Relaxed structures from a DFT study of an adlayer of Me-amd on Ni/Si-terminated NiSi(010) (axes b < a < c)

They can include metastable forms and reference structures, such as a clean host or a free molecule. Learned potentials proposed many of the starting structures, and made any amorphous part.

A slab (C4H9N2Ni40Si40), relaxed in rev-vdW-DF2 with the first 32 atoms held:
95
Lattice="11.2008 0 0 -5.6004 10.3126 0 0 0 25" pbc="T T F"
Ni 1.742 0.04 6
Ni 7.342 0.04 6
Si -0.473 0.931 6
Si 5.128 0.931 6
Ni 1.058 2.618 6
Ni 6.659 2.618 6
Si 3.273 3.509 6
Si 8.873 3.509 6
Ni 1.742 5.196 6
Ni 7.343 5.196 6
Si -0.473 6.087 6
Si 5.128 6.087 6
Ni 1.058 7.774 6
Ni 6.659 7.774 6
Si -2.328 8.666 6
Si 3.273 8.666 6
Si 2.328 1.647 7.682
Si 7.928 1.647 7.682
Ni -1.058 2.538 7.682
Ni 4.542 2.538 7.682
Si 0.473 4.225 7.682
Si 6.073 4.225 7.682
Ni -1.742 5.117 7.682
Ni 3.858 5.117 7.682
Si -3.273 6.803 7.682
Si 2.328 6.803 7.682
Ni -1.058 7.695 7.682
Ni 4.542 7.695 7.682
Si 0.473 9.382 7.682
Si 6.073 9.382 7.682
Ni -1.742 10.273 7.682
Ni 3.858 10.273 7.682
Si -0.439 0.946 9.317
Ni 1.074 2.641 9.334
Si 8.855 3.53 9.324
Ni 1.761 5.201 9.34
Si 5.141 6.088 9.348
Si 3.242 8.663 9.336
Ni 1.764 0.049 9.37
Ni 7.316 0.046 9.387
Si 5.101 0.944 9.379
Ni 6.636 2.627 9.361
Si 3.296 3.503 9.376
Ni 7.343 5.209 9.353
Si -0.464 6.099 9.353
Ni 1.045 7.785 9.364
Ni 6.676 7.782 9.394
Si -2.315 8.674 9.371
Ni -1.055 2.562 10.948
Ni 3.861 10.287 10.946
Si 2.318 1.671 11.043
Si 7.986 1.687 10.982
Si 0.491 4.225 11.018
Si 6.049 4.21 11.03
Ni -1.708 5.11 11.018
Ni 3.879 5.11 11.032
Si 2.353 6.785 11.025
Ni 4.524 7.683 10.997
Si 5.997 9.407 10.991
Ni 4.507 2.525 11.14
Si -3.235 6.779 11.064
Ni -1.091 7.697 11.089
Si 0.435 9.362 11.058
Ni -1.732 10.294 11.111
Ni 1.605 0.126 12.514
Ni 7.397 0.095 12.474
Ni 6.715 2.64 12.528
Ni 6.645 7.842 12.489
Ni 1.007 2.655 12.581
Ni 1.754 5.231 12.585
Ni 7.353 5.183 12.556
Si -0.342 6.059 12.619
Ni 1.101 7.804 12.558
Si 3.22 8.66 12.641
Si 5.245 0.886 12.717
Si 10.675 0.952 12.681
Si 3.149 3.496 12.708
Si 8.859 3.455 12.687
Si 5.236 6.074 12.651
Si -2.45 8.785 12.68
N -1.823 8.821 14.424
N 4.718 0.671 14.484
H -2.29 6.779 14.49
H 5.712 2.508 14.688
C -1.404 9.908 15.094
C -2.183 7.617 15.193
C 5.158 1.798 15.325
H -3.15 7.732 15.71
H 4.3 2.34 15.752
H -1.394 7.354 15.912
H 5.84 1.47 16.123
C -1.501 9.924 16.597
H 3.782 0.599 16.951
H -2.213 9.184 16.967
H -0.517 9.712 17.049

A slab (C4H9N2Ni40Si40), relaxed in rev-vdW-DF2 with the first 32 atoms held:
95
Lattice="11.2008 0 0 -5.6004 10.3126 0 0 0 25" pbc="T T F"
Ni 1.742 0.04 6
Ni 7.342 0.04 6
Si -0.473 0.931 6
Si 5.128 0.931 6
Ni 1.058 2.618 6
Ni 6.659 2.618 6
Si 3.273 3.509 6
Si 8.873 3.509 6
Ni 1.742 5.196 6
Ni 7.343 5.196 6
Si -0.473 6.087 6
Si 5.128 6.087 6
Ni 1.058 7.774 6
Ni 6.659 7.774 6
Si -2.328 8.666 6
Si 3.273 8.666 6
Si 2.328 1.647 7.682
Si 7.928 1.647 7.682
Ni -1.058 2.538 7.682
Ni 4.542 2.538 7.682
Si 0.473 4.225 7.682
Si 6.073 4.225 7.682
Ni -1.742 5.117 7.682
Ni 3.858 5.117 7.682
Si -3.273 6.803 7.682
Si 2.328 6.803 7.682
Ni -1.058 7.695 7.682
Ni 4.542 7.695 7.682
Si 0.473 9.382 7.682
Si 6.073 9.382 7.682
Ni -1.742 10.273 7.682
Ni 3.858 10.273 7.682
Si -0.441 0.931 9.335
Si 8.842 3.523 9.319
Ni 7.331 5.215 9.336
Si -0.453 6.109 9.324
Ni 6.644 7.782 9.342
Si 3.262 8.665 9.349
Ni 1.757 0.047 9.365
Ni 7.329 0.043 9.393
Si 5.119 0.941 9.369
Ni 1.087 2.629 9.386
Ni 6.639 2.632 9.37
Si 3.301 3.519 9.378
Ni 1.767 5.202 9.362
Si 5.109 6.083 9.373
Ni 1.06 7.791 9.351
Si -2.334 8.675 9.352
Ni -1.062 2.548 10.947
Si 8.001 1.671 10.991
Si 6.08 4.247 11.042
Si 0.412 4.266 10.981
Ni -1.747 5.142 10.951
Si -3.292 6.801 11.021
Si 2.351 6.791 11.031
Ni -1.092 7.687 11.018
Ni 4.522 7.685 11.035
Si 6.045 9.364 11.024
Ni 3.876 10.264 10.996
Si 2.364 1.631 11.058
Ni 4.532 2.558 11.112
Ni 3.893 5.107 11.133
Si 0.436 9.356 11.06
Ni -1.707 10.28 11.086
Ni 7.353 0.104 12.489
Ni 1.001 2.677 12.475
Ni 6.793 2.704 12.516
Ni 1.685 5.218 12.524
Ni 1.7 0.071 12.555
Si -0.422 0.926 12.636
Ni 7.39 5.229 12.582
Ni 1.047 7.765 12.555
Ni 6.646 7.812 12.585
Si -2.462 8.639 12.612
Si 5.248 1.05 12.678
Si 3.154 3.466 12.717
Si 8.926 3.528 12.683
Si -0.457 6.039 12.685
Si 5.249 6.076 12.701
Si 3.163 8.649 12.662
N 4.618 1.087 14.421
N 3.676 3.249 14.486
H -0.519 9.356 14.487
H 2.675 5.082 14.691
C 4.198 2.173 15.094
C -0.623 10.194 15.19
C 3.234 4.375 15.327
H 4.093 4.921 15.749
H 0.345 10.307 15.705
H -1.411 9.934 15.909
H 2.558 4.046 16.129
C 4.295 2.186 16.597
H 5.015 1.451 16.964
H 4.605 3.175 16.953
H 3.315 1.964 17.051

A slab (C8H18N4Ni40Si40), relaxed in rev-vdW-DF2 with the first 32 atoms held:
110
Lattice="11.2008 0 0 -5.6004 10.3126 0 0 0 25" pbc="T T F"
Ni 1.742 0.04 6
Ni 7.342 0.04 6
Si -0.473 0.931 6
Si 5.128 0.931 6
Ni 1.058 2.618 6
Ni 6.659 2.618 6
Si 3.273 3.509 6
Si 8.873 3.509 6
Ni 1.742 5.196 6
Ni 7.343 5.196 6
Si -0.473 6.087 6
Si 5.128 6.087 6
Ni 1.058 7.774 6
Ni 6.659 7.774 6
Si -2.328 8.666 6
Si 3.273 8.666 6
Si 2.328 1.647 7.682
Si 7.928 1.647 7.682
Ni -1.058 2.538 7.682
Ni 4.542 2.538 7.682
Si 0.473 4.225 7.682
Si 6.073 4.225 7.682
Ni -1.742 5.117 7.682
Ni 3.858 5.117 7.682
Si -3.273 6.803 7.682
Si 2.328 6.803 7.682
Ni -1.058 7.695 7.682
Ni 4.542 7.695 7.682
Si 0.473 9.382 7.682
Si 6.073 9.382 7.682
Ni -1.742 10.273 7.682
Ni 3.858 10.273 7.682
Ni 1.05 2.632 9.349
Ni 6.651 2.632 9.349
Ni 1.759 5.199 9.324
Ni 7.359 5.199 9.324
Si -0.459 6.095 9.344
Si 5.142 6.095 9.344
Ni 1.736 0.051 9.397
Ni 7.336 0.051 9.397
Si -0.488 0.953 9.362
Si 5.113 0.953 9.362
Si 3.292 3.509 9.354
Si 8.892 3.508 9.354
Ni 1.062 7.782 9.394
Ni 6.663 7.782 9.394
Si -2.332 8.676 9.36
Si 3.268 8.676 9.36
Si 2.373 1.708 10.995
Si 7.974 1.708 10.995
Si 0.474 4.228 11.004
Si 6.075 4.228 11.004
Ni -1.71 5.099 11.008
Ni 3.891 5.099 11.008
Si -3.228 6.761 11.03
Si 2.373 6.761 11.03
Si 0.38 9.377 11.004
Si 5.98 9.377 11.004
Ni -1.073 2.548 11.096
Ni 4.527 2.548 11.096
Ni -1.092 7.673 11.061
Ni 4.508 7.673 11.061
Ni -1.739 10.297 11.074
Ni 3.861 10.297 11.074
Ni 1.687 0.123 12.414
Ni 7.287 0.123 12.415
Ni 1.076 2.662 12.523
Ni 6.677 2.662 12.524
Ni 1.078 7.82 12.47
Ni 6.679 7.82 12.47
Ni 1.749 5.208 12.566
Ni 7.35 5.208 12.566
Si -0.342 6.054 12.623
Si 5.259 6.054 12.622
Si -2.427 8.758 12.643
Si 3.173 8.758 12.644
Si -0.414 0.912 12.7
Si 5.186 0.912 12.7
Si 3.204 3.509 12.727
Si 8.805 3.509 12.728
N -1.832 8.823 14.409
N 3.771 8.822 14.408
N 4.679 0.687 14.479
N 10.281 0.685 14.48
H -2.256 6.773 14.491
H 3.343 6.772 14.488
H 0.123 2.489 14.703
H 5.723 2.489 14.704
C -1.45 9.922 15.08
C 4.156 9.919 15.08
C -2.199 7.626 15.181
C 3.405 7.623 15.18
C -0.468 1.798 15.328
C 5.128 1.801 15.328
H 4.277 2.376 15.728
H 9.882 2.371 15.733
H -3.192 7.725 15.653
H 2.415 7.723 15.657
H -1.438 7.394 15.941
H 4.17 7.388 15.935
H 0.182 1.451 16.146
H 5.774 1.454 16.149
C 4.006 9.943 16.581
C -1.607 9.95 16.58
H 3.706 0.64 16.919
H 9.322 0.632 16.924
H -2.369 9.242 16.916
H 3.246 9.234 16.919
H -0.659 9.692 17.082
H 4.957 9.683 17.077

A slab (C8H18N4Ni40Si40), relaxed in rev-vdW-DF2 with the first 32 atoms held:
110
Lattice="11.2008 0 0 -5.6004 10.3126 0 0 0 25" pbc="T T F"
Ni 1.742 0.04 6
Ni 7.342 0.04 6
Si -0.473 0.931 6
Si 5.128 0.931 6
Ni 1.058 2.618 6
Ni 6.659 2.618 6
Si 3.273 3.509 6
Si 8.873 3.509 6
Ni 1.742 5.196 6
Ni 7.343 5.196 6
Si -0.473 6.087 6
Si 5.128 6.087 6
Ni 1.058 7.774 6
Ni 6.659 7.774 6
Si -2.328 8.666 6
Si 3.273 8.666 6
Si 2.328 1.647 7.682
Si 7.928 1.647 7.682
Ni -1.058 2.538 7.682
Ni 4.542 2.538 7.682
Si 0.473 4.225 7.682
Si 6.073 4.225 7.682
Ni -1.742 5.117 7.682
Ni 3.858 5.117 7.682
Si -3.273 6.803 7.682
Si 2.328 6.803 7.682
Ni -1.058 7.695 7.682
Ni 4.542 7.695 7.682
Si 0.473 9.382 7.682
Si 6.073 9.382 7.682
Ni -1.742 10.273 7.682
Ni 3.858 10.273 7.682
Ni 1.044 7.781 9.324
Ni 6.644 7.781 9.325
Si -2.34 8.672 9.346
Si 3.261 8.671 9.346
Ni 1.74 0.043 9.394
Ni 7.34 0.043 9.394
Si -0.466 0.945 9.36
Si 5.134 0.945 9.36
Ni 1.065 2.635 9.395
Ni 6.666 2.635 9.395
Si 3.29 3.528 9.362
Si 8.89 3.528 9.362
Ni 1.753 5.206 9.351
Ni 7.353 5.207 9.351
Si -0.489 6.09 9.352
Si 5.111 6.09 9.352
Si 2.418 1.645 11.002
Si 8.019 1.644 11.001
Si 0.424 4.287 10.995
Si 6.024 4.287 10.994
Si -3.274 6.807 11.005
Si 2.325 6.807 11.005
Ni -1.089 7.674 11.011
Ni 4.511 7.675 11.012
Si 0.425 9.34 11.027
Si 6.027 9.34 11.028
Ni -1.061 2.56 11.076
Ni 4.538 2.561 11.076
Ni -1.727 5.129 11.094
Ni 3.873 5.13 11.094
Ni -1.708 10.257 11.059
Ni 3.893 10.257 11.059
Ni 1.115 2.705 12.416
Ni 6.715 2.704 12.414
Ni 1.722 0.084 12.467
Ni 7.321 0.085 12.466
Ni 1.722 5.238 12.523
Ni 7.324 5.237 12.522
Si -0.371 1.024 12.643
Si 5.228 1.025 12.642
Ni 1.049 7.79 12.564
Ni 6.652 7.79 12.564
Si -2.458 8.634 12.624
Si 3.139 8.635 12.621
Si 3.216 3.494 12.703
Si 8.817 3.492 12.703
Si -0.403 6.089 12.724
Si 5.199 6.089 12.722
N 4.642 1.097 14.41
N 10.235 1.087 14.408
N 3.73 3.272 14.482
N 9.323 3.261 14.484
H -0.548 9.357 14.501
H 5.072 9.351 14.482
H 2.675 5.068 14.711
H 8.292 5.071 14.709
C 4.269 2.2 15.081
C 9.847 2.182 15.082
C -0.587 10.216 15.186
C 5 10.199 15.177
C -2.324 4.376 15.334
C 3.287 4.389 15.33
H 0.414 10.31 15.641
H -1.471 4.941 15.742
H 4.141 4.974 15.71
H -5.214 10.301 15.662
H 4.231 9.957 15.926
H -1.338 9.995 15.959
H 2.659 4.043 16.166
H 8.223 4.031 16.15
C 4.456 2.24 16.577
C 9.994 2.202 16.584
H -0.453 1.487 16.923
H 5.23 1.538 16.901
H -0.916 3.201 16.929
H 4.744 3.246 16.902
H 9.039 1.949 17.076
H 3.521 1.978 17.102

A slab (C8H18N4Ni40Si40), relaxed in rev-vdW-DF2 with the first 32 atoms held:
110
Lattice="11.2008 0 0 -5.6004 10.3126 0 0 0 25" pbc="T T F"
Ni 1.742 0.04 6
Ni 7.342 0.04 6
Si -0.473 0.931 6
Si 5.128 0.931 6
Ni 1.058 2.618 6
Ni 6.659 2.618 6
Si 3.273 3.509 6
Si 8.873 3.509 6
Ni 1.742 5.196 6
Ni 7.343 5.196 6
Si -0.473 6.087 6
Si 5.128 6.087 6
Ni 1.058 7.774 6
Ni 6.659 7.774 6
Si -2.328 8.666 6
Si 3.273 8.666 6
Si 2.328 1.647 7.682
Si 7.928 1.647 7.682
Ni -1.058 2.538 7.682
Ni 4.542 2.538 7.682
Si 0.473 4.225 7.682
Si 6.073 4.225 7.682
Ni -1.742 5.117 7.682
Ni 3.858 5.117 7.682
Si -3.273 6.803 7.682
Si 2.328 6.803 7.682
Ni -1.058 7.695 7.682
Ni 4.542 7.695 7.682
Si 0.473 9.382 7.682
Si 6.073 9.382 7.682
Ni -1.742 10.273 7.682
Ni 3.858 10.273 7.682
Ni 7.371 0.04 9.34
Si 5.151 0.94 9.342
Si -0.475 6.093 9.344
Ni 1.059 7.792 9.316
Si -2.347 8.678 9.322
Ni 1.726 0.044 9.38
Si -0.481 0.937 9.365
Ni 1.053 2.631 9.391
Ni 6.671 2.625 9.398
Si 3.273 3.531 9.353
Si 8.877 3.519 9.362
Ni 1.753 5.216 9.363
Ni 7.336 5.201 9.389
Si 5.099 6.107 9.368
Ni 6.637 7.78 9.357
Si 3.296 8.66 9.375
Si 2.407 1.636 10.997
Si 7.98 1.601 11.033
Ni 4.515 2.536 11.044
Si 5.99 4.238 10.999
Si 0.406 4.272 10.989
Si -3.202 6.84 10.977
Si 2.297 6.846 11.025
Ni -1.056 7.709 10.965
Si 0.478 9.368 11.002
Si 6.019 9.351 11.03
Ni -1.712 10.248 10.99
Ni -1.074 2.543 11.075
Ni -1.726 5.119 11.069
Ni 3.855 5.159 11.098
Ni 4.492 7.675 11.133
Ni 3.89 10.253 11.09
Ni 1.135 2.715 12.42
Ni 6.646 2.652 12.443
Ni 7.347 5.239 12.425
Ni 1.74 0.062 12.466
Ni 1.648 5.287 12.503
Ni 6.704 7.783 12.502
Ni 7.327 0.059 12.566
Si 5.241 0.891 12.599
Ni 1.011 7.826 12.595
Si -0.359 1.042 12.653
Si 8.766 3.47 12.663
Si 3.2 3.629 12.655
Si 5.226 6.033 12.715
Si -0.463 6.135 12.704
Si -2.37 8.642 12.683
Si 3.127 8.637 12.703
N 10.254 1.163 14.419
H 3.202 1.603 14.441
N 9.287 3.312 14.447
N 3.785 3.615 14.417
N 4.806 5.737 14.514
H 5.098 9.449 14.522
H 8.201 5.093 14.62
H 6 7.434 14.752
C 9.842 2.264 15.069
C 4.254 4.666 15.106
C 3.362 2.419 15.161
C 5.03 10.3 15.211
C -2.396 4.433 15.268
C 5.369 6.78 15.381
H 0.419 0.101 15.69
H 2.404 2.581 15.686
H -1.563 5.036 15.663
H 4.579 7.397 15.838
H 4.135 2.095 15.873
H 4.266 10.067 15.968
H 8.159 4.085 16.091
H 6.018 6.359 16.165
C -1.211 2.32 16.569
C 4.178 4.643 16.612
H -0.424 1.645 16.919
H -0.963 3.336 16.896
H 3.396 3.964 16.962
H 5.135 4.31 17.049
H 3.964 5.642 17.006
H 9.049 2.031 17.067

A slab (C8H18N4Ni40Si40), relaxed in rev-vdW-DF2 with the first 32 atoms held:
110
Lattice="11.2008 0 0 -5.6004 10.3126 0 0 0 25" pbc="T T F"
Ni 1.742 0.04 6
Ni 7.342 0.04 6
Si -0.473 0.931 6
Si 5.128 0.931 6
Ni 1.058 2.618 6
Ni 6.659 2.618 6
Si 3.273 3.509 6
Si 8.873 3.509 6
Ni 1.742 5.196 6
Ni 7.343 5.196 6
Si -0.473 6.087 6
Si 5.128 6.087 6
Ni 1.058 7.774 6
Ni 6.659 7.774 6
Si -2.328 8.666 6
Si 3.273 8.666 6
Si 2.328 1.647 7.682
Si 7.928 1.647 7.682
Ni -1.058 2.538 7.682
Ni 4.542 2.538 7.682
Si 0.473 4.225 7.682
Si 6.073 4.225 7.682
Ni -1.742 5.117 7.682
Ni 3.858 5.117 7.682
Si -3.273 6.803 7.682
Si 2.328 6.803 7.682
Ni -1.058 7.695 7.682
Ni 4.542 7.695 7.682
Si 0.473 9.382 7.682
Si 6.073 9.382 7.682
Ni -1.742 10.273 7.682
Ni 3.858 10.273 7.682
Ni 1.759 0.043 9.324
Ni 7.359 0.043 9.324
Si -0.459 0.939 9.344
Si 5.142 0.939 9.345
Ni 1.05 7.789 9.349
Ni 6.651 7.789 9.349
Ni 1.062 2.625 9.394
Ni 6.662 2.625 9.394
Si 3.268 3.52 9.36
Si 8.868 3.52 9.36
Ni 1.735 5.207 9.397
Ni 7.336 5.207 9.397
Si -0.488 6.109 9.362
Si 5.112 6.109 9.362
Si -2.309 8.665 9.354
Si 3.292 8.665 9.354
Si 2.373 1.605 11.03
Si 7.973 1.605 11.03
Si 0.379 4.221 11.003
Si 5.98 4.221 11.004
Si -3.228 6.865 10.995
Si 2.373 6.865 10.995
Si 0.474 9.384 11.004
Si 6.075 9.384 11.004
Ni -1.71 10.255 11.008
Ni 3.891 10.255 11.008
Ni -1.093 2.517 11.061
Ni 4.508 2.517 11.061
Ni -1.74 5.141 11.074
Ni 3.861 5.141 11.074
Ni -1.074 7.704 11.096
Ni 4.527 7.705 11.096
Ni 1.686 5.28 12.414
Ni 7.287 5.28 12.415
Ni 1.078 2.664 12.469
Ni 6.678 2.664 12.47
Ni 1.075 7.818 12.524
Ni 6.676 7.818 12.524
Ni 1.75 0.052 12.566
Ni 7.349 0.052 12.566
Si -0.342 0.898 12.621
Si 5.257 0.898 12.623
Si 3.173 3.602 12.643
Si 8.773 3.602 12.643
Si -0.415 6.068 12.7
Si 5.185 6.069 12.7
Si -2.396 8.665 12.728
Si 3.203 8.665 12.727
N -1.83 3.664 14.408
N 3.766 3.668 14.409
H 3.341 1.618 14.492
H 8.938 1.615 14.485
N -0.92 5.84 14.48
N 4.676 5.844 14.479
H 0.119 7.646 14.703
H 5.721 7.647 14.704
C -1.443 4.76 15.08
C 4.148 4.768 15.08
C 3.398 2.472 15.182
C 9.005 2.465 15.178
C -0.468 6.952 15.329
C 5.125 6.959 15.328
H 2.404 2.572 15.652
H 8.017 2.566 15.659
H -1.318 7.521 15.74
H 4.274 7.534 15.726
H 4.157 2.24 15.943
H 9.772 2.225 15.93
H 0.187 6.604 16.143
H 5.77 6.612 16.15
C -1.587 4.78 16.582
C 3.988 4.796 16.58
H 3.222 4.091 16.914
H 8.853 4.072 16.921
H -1.867 5.781 16.93
H 3.705 5.799 16.919
H -0.635 4.515 17.073
H 4.934 4.533 17.083

A slab (C12H27N6Ni40Si40), relaxed in rev-vdW-DF2 with the first 32 atoms held:
125
Lattice="11.2008 0 0 -5.6004 10.3126 0 0 0 25" pbc="T T F"
Ni 1.742 0.04 6
Ni 7.342 0.04 6
Si -0.473 0.931 6
Si 5.128 0.931 6
Ni 1.058 2.618 6
Ni 6.659 2.618 6
Si 3.273 3.509 6
Si 8.873 3.509 6
Ni 1.742 5.196 6
Ni 7.343 5.196 6
Si -0.473 6.087 6
Si 5.128 6.087 6
Ni 1.058 7.774 6
Ni 6.659 7.774 6
Si -2.328 8.666 6
Si 3.273 8.666 6
Si 2.328 1.647 7.682
Si 7.928 1.647 7.682
Ni -1.058 2.538 7.682
Ni 4.542 2.538 7.682
Si 0.473 4.225 7.682
Si 6.073 4.225 7.682
Ni -1.742 5.117 7.682
Ni 3.858 5.117 7.682
Si -3.273 6.803 7.682
Si 2.328 6.803 7.682
Ni -1.058 7.695 7.682
Ni 4.542 7.695 7.682
Si 0.473 9.382 7.682
Si 6.073 9.382 7.682
Ni -1.742 10.273 7.682
Ni 3.858 10.273 7.682
Ni 7.356 0.049 9.318
Si 5.127 6.108 9.348
Ni 1.041 7.8 9.346
Ni 1.746 0.039 9.386
Si -0.483 0.943 9.356
Si 5.111 0.925 9.369
Ni 1.054 2.62 9.385
Ni 6.657 2.611 9.378
Si 3.271 3.521 9.351
Si 8.877 3.511 9.364
Ni 1.745 5.212 9.374
Ni 7.351 5.192 9.383
Si -0.497 6.111 9.367
Ni 6.661 7.789 9.382
Si -2.305 8.685 9.365
Si 3.296 8.687 9.356
Si 2.41 1.626 10.994
Si 7.951 1.595 11.021
Si 0.388 4.234 10.959
Si 5.985 4.215 10.973
Si -3.187 6.809 10.968
Si 2.39 6.866 10.95
Si 0.469 9.424 11
Si 5.998 9.395 10.996
Ni -1.091 2.528 11.083
Ni 4.512 2.513 11.051
Ni -1.714 5.107 11.122
Ni 3.868 5.144 11.052
Ni -1.067 7.72 11.096
Ni 4.524 7.689 11.077
Ni -1.705 10.243 11.121
Ni 3.885 10.274 11.077
Ni 6.627 2.647 12.434
Ni 1.13 2.707 12.41
Ni 7.326 5.225 12.397
Ni 1.688 5.291 12.37
Ni 6.663 7.786 12.412
Ni 1.704 0.065 12.472
Ni 1.122 7.852 12.453
Ni 7.345 0.054 12.576
Si 8.737 3.456 12.646
Si 3.203 3.631 12.623
Si 5.255 0.904 12.712
Si -0.382 1.056 12.682
Si 5.22 6.035 12.661
Si -0.379 6.191 12.657
Si -2.432 8.597 12.712
Si 3.2 8.651 12.715
N 3.717 3.704 14.417
N 10.187 1.128 14.45
H 3.062 1.732 14.478
N 9.04 3.193 14.481
N 4.807 5.79 14.475
N -0.708 6.33 14.495
N -1.958 8.335 14.52
H 5.448 9.55 14.532
H 7.891 4.939 14.59
H 0.273 4.489 14.655
H 6.079 7.428 14.667
H -3.315 9.899 14.738
C 9.534 2.106 15.097
C 4.205 4.759 15.085
C -1.2 7.409 15.128
C 3.231 2.555 15.185
C 5.009 10.274 15.231
C 8.219 4.127 15.267
C 0.118 5.389 15.269
C 5.43 6.813 15.32
C -2.586 9.355 15.367
H 1.117 5.812 15.485
H 2.264 2.761 15.683
H 7.309 3.637 15.656
H 4.154 9.795 15.734
H -1.852 10.088 15.739
H 4.68 7.474 15.783
H 3.974 2.228 15.931
H 0.183 0.221 15.976
H -2.418 4.582 16.097
H 6.07 6.367 16.101
H -0.367 5.1 16.215
H -3.133 8.906 16.213
C 9.278 1.921 16.572
C 4.086 4.783 16.59
C -0.866 7.584 16.591
H 8.414 1.245 16.706
H 0.165 7.265 16.785
H 3.235 4.184 16.931
H -0.958 8.627 16.905
H 3.952 5.807 16.956
H 10.136 1.462 17.076
H 9.047 2.862 17.077
H 4.995 4.376 17.067
H -1.528 6.977 17.232

A slab (C12H27N6Ni40Si40), relaxed in rev-vdW-DF2 with the first 32 atoms held:
125
Lattice="11.2008 0 0 -5.6004 10.3126 0 0 0 25" pbc="T T F"
Ni 1.742 0.04 6
Ni 7.342 0.04 6
Si -0.473 0.931 6
Si 5.128 0.931 6
Ni 1.058 2.618 6
Ni 6.659 2.618 6
Si 3.273 3.509 6
Si 8.873 3.509 6
Ni 1.742 5.196 6
Ni 7.343 5.196 6
Si -0.473 6.087 6
Si 5.128 6.087 6
Ni 1.058 7.774 6
Ni 6.659 7.774 6
Si -2.328 8.666 6
Si 3.273 8.666 6
Si 2.328 1.647 7.682
Si 7.928 1.647 7.682
Ni -1.058 2.538 7.682
Ni 4.542 2.538 7.682
Si 0.473 4.225 7.682
Si 6.073 4.225 7.682
Ni -1.742 5.117 7.682
Ni 3.858 5.117 7.682
Si -3.273 6.803 7.682
Si 2.328 6.803 7.682
Ni -1.058 7.695 7.682
Ni 4.542 7.695 7.682
Si 0.473 9.382 7.682
Si 6.073 9.382 7.682
Ni -1.742 10.273 7.682
Ni 3.858 10.273 7.682
Si -0.463 0.96 9.335
Ni 1.045 7.781 9.3
Si -2.352 8.675 9.313
Ni 1.747 0.048 9.363
Ni 7.354 0.048 9.365
Si 5.132 0.938 9.36
Ni 1.064 2.638 9.378
Ni 6.647 2.63 9.388
Si 3.301 3.518 9.382
Si 8.882 3.551 9.363
Ni 1.755 5.212 9.379
Ni 7.321 5.195 9.407
Si -0.489 6.076 9.357
Si 5.104 6.08 9.368
Ni 6.645 7.769 9.38
Si 3.273 8.66 9.354
Ni -1.061 7.69 10.947
Si 2.399 1.626 10.988
Si 7.992 1.663 10.981
Si 5.965 4.179 11.029
Si 0.413 4.259 10.964
Si -3.193 6.816 10.999
Si 2.32 6.876 11.015
Si 0.473 9.332 10.995
Si 5.996 9.376 10.97
Ni -1.709 10.24 11.032
Ni 3.907 10.289 11.011
Ni 4.492 2.475 11.141
Ni -1.084 2.573 11.069
Ni 3.833 5.142 11.105
Ni 4.516 7.662 11.058
Ni -1.7 5.133 11.178
Ni 1.656 0.097 12.439
Ni 7.425 0.077 12.41
Ni 1.107 2.709 12.403
Ni 7.314 5.216 12.419
Ni 6.655 7.795 12.433
Ni 6.612 2.551 12.479
Ni 1.623 5.307 12.474
Si -0.42 1.051 12.644
Si -2.441 8.707 12.595
Si 3.243 8.692 12.643
Si 5.257 0.669 12.746
Si 8.716 3.448 12.667
Si 3.164 3.627 12.667
Si 5.21 6.026 12.696
Si -0.42 6.314 12.727
Ni 1.155 7.888 12.654
N -0.342 7.574 14.113
C -1.351 8.722 14.222
N -0.773 10.078 14.253
N 10.23 1.169 14.431
N 9.214 3.291 14.457
N 3.656 3.7 14.458
N 4.743 5.792 14.498
H 5.24 9.497 14.521
H 3.071 1.692 14.589
H 8.137 5.076 14.599
H 6.004 7.437 14.712
C 9.777 2.249 15.085
C 4.109 4.78 15.112
C 10.652 0.009 15.221
C 3.11 2.578 15.239
H 0.917 6.26 15.158
C 8.696 4.397 15.27
C 5.322 6.841 15.345
C 5.651 0.133 15.408
H 5.818 1.223 15.396
C 0.268 7.124 15.38
H -2.733 7.492 15.365
C -2.283 8.495 15.421
H -3.098 9.234 15.383
H 1.055 9.974 15.385
H 2.083 2.786 15.588
H -1.692 4.978 15.737
H 4.547 7.516 15.745
H 0.393 0.193 15.768
H 0.892 7.912 15.829
H 4.264 10.009 15.925
H 7.996 4.045 16.047
H 3.755 2.338 16.097
H -0.487 6.81 16.124
H 5.917 6.421 16.172
H -1.777 8.591 16.396
H -0.444 10.187 16.36
C 9.865 2.285 16.59
C 3.9 4.862 16.605
H -1.129 3.301 16.946
H 3.018 4.29 16.91
H 3.759 5.901 16.923
H -0.55 1.624 16.967
H 8.909 1.965 17.04
H 4.768 4.46 17.155
